Relaxed structures: Pm-3m KMgH3(110) on Pm-3m BaSnO3(110)

1 cell of KMgH3(110) on 1 of BaSnO3(110), with [001] along [001]; the film is strained by +3.8% and +3.8% in the plane and −0.7% along its normal. The learned potential PET-MAD placed the film on the substrate, for up to three pairs of terminations. DFT then relaxed up to 6 Å on each side of the interface, with the rest of the substrate held and the rest of the film rigid, and the same atoms of each slab alone.

The interface (7 Ba, 21 H, 7 K, 7 Mg, 21 O and 7 Sn atoms), relaxed in r2SCAN+rVV10:
70
Lattice="4.1233 0 0 0 5.8312 0 0 0 53.76" pbc="T T F"
O 2.063 4.471 7.178
Ba 0.001 5.684 8.186
O 0.001 2.621 8.33
Sn 2.063 2.974 8.427
O 2.062 1.304 9.626
O 2.058 4.23 9.998
O 4.123 0.017 11.257
Ba 4.121 2.889 11.308
Sn 2.061 5.826 11.261
O 2.062 1.458 12.73
O 2.062 4.373 12.73
Ba 0 0 14.188
O 0 2.916 14.188
Sn 2.062 2.916 14.188
O 2.062 1.458 15.646
O 2.062 4.373 15.646
O 0 0 17.104
Sn 2.062 0 17.104
Ba 0 2.916 17.104
O 2.062 1.458 18.561
O 2.062 4.373 18.561
Ba 0 0 20.019
O 0 2.916 20.019
Sn 2.062 2.916 20.019
O 2.062 1.458 21.477
O 2.062 4.373 21.477
Sn 2.062 0.001 22.929
Ba 0 2.905 22.94
O 0 5.83 22.937
O 2.062 1.425 24.428
O 2.062 4.346 24.354
O 0 2.86 25.833
Ba 0 5.794 25.797
Sn 2.062 2.954 25.874
H 2.062 1.597 27.196
O 2.062 4.496 27.206
K 0.001 3.02 28.644
H 0.001 0.158 28.658
Mg 2.062 5.75 28.711
H 2.063 1.503 30.016
H 2.063 4.429 30.14
K 0.002 0.052 31.467
H 0.002 2.947 31.462
Mg 2.063 2.944 31.46
H 2.063 1.483 32.843
H 2.063 4.399 32.867
H 0.002 0.031 34.248
Mg 2.064 0.031 34.248
K 0.002 2.946 34.248
H 2.064 1.489 35.642
H 2.064 4.404 35.642
K 0.002 0.031 37.036
H 0.002 2.946 37.036
Mg 2.064 2.946 37.036
H 2.064 1.489 38.431
H 2.064 4.404 38.431
H 0.002 0.031 39.825
Mg 2.064 0.031 39.825
K 0.002 2.946 39.825
H 2.064 1.489 41.22
H 2.064 4.404 41.22
Mg 2.063 2.93 42.638
H 4.122 2.951 42.618
K 0 5.829 42.578
H 2.061 1.422 43.865
H 2.06 4.298 44.147
Mg 2.063 0.138 45.266
H 4.12 5.699 45.264
K 4.122 2.818 45.636
H 2.06 1.338 46.63

The strained slab of Pm-3m KMgH3(110) alone (21 H, 7 K and 7 Mg atoms), relaxed in r2SCAN+rVV10:
35
Lattice="4.1233 0 0 0 5.8312 0 0 0 33.6" pbc="T T F"
H 2.066 1.338 7.213
K 0.003 2.815 8.202
Mg 2.069 0.14 8.579
H 4.123 5.711 8.581
H 2.063 4.296 9.682
H 2.064 1.422 9.985
Mg 2.067 2.936 11.203
H 0.002 2.961 11.217
K 0.004 0.005 11.259
H 2.067 4.431 12.588
H 2.066 1.521 12.66
H 0.005 0.048 14.004
Mg 2.067 0.048 14.004
K 0.005 2.963 14.004
H 2.067 1.505 15.399
H 2.067 4.421 15.399
K 0.005 0.048 16.793
H 0.005 2.963 16.793
Mg 2.067 2.963 16.793
H 2.067 1.505 18.188
H 2.067 4.421 18.188
H 0.005 0.048 19.582
Mg 2.067 0.048 19.582
K 0.005 2.963 19.582
H 2.067 1.505 20.977
H 2.067 4.421 20.977
K 0.004 0.014 22.335
Mg 2.066 2.947 22.394
H 0.003 2.967 22.375
H 2.065 1.438 23.622
H 2.063 4.315 23.903
Mg 2.067 0.155 25.023
H 0 5.716 25.021
K 0.003 2.834 25.393
H 2.063 1.355 26.387
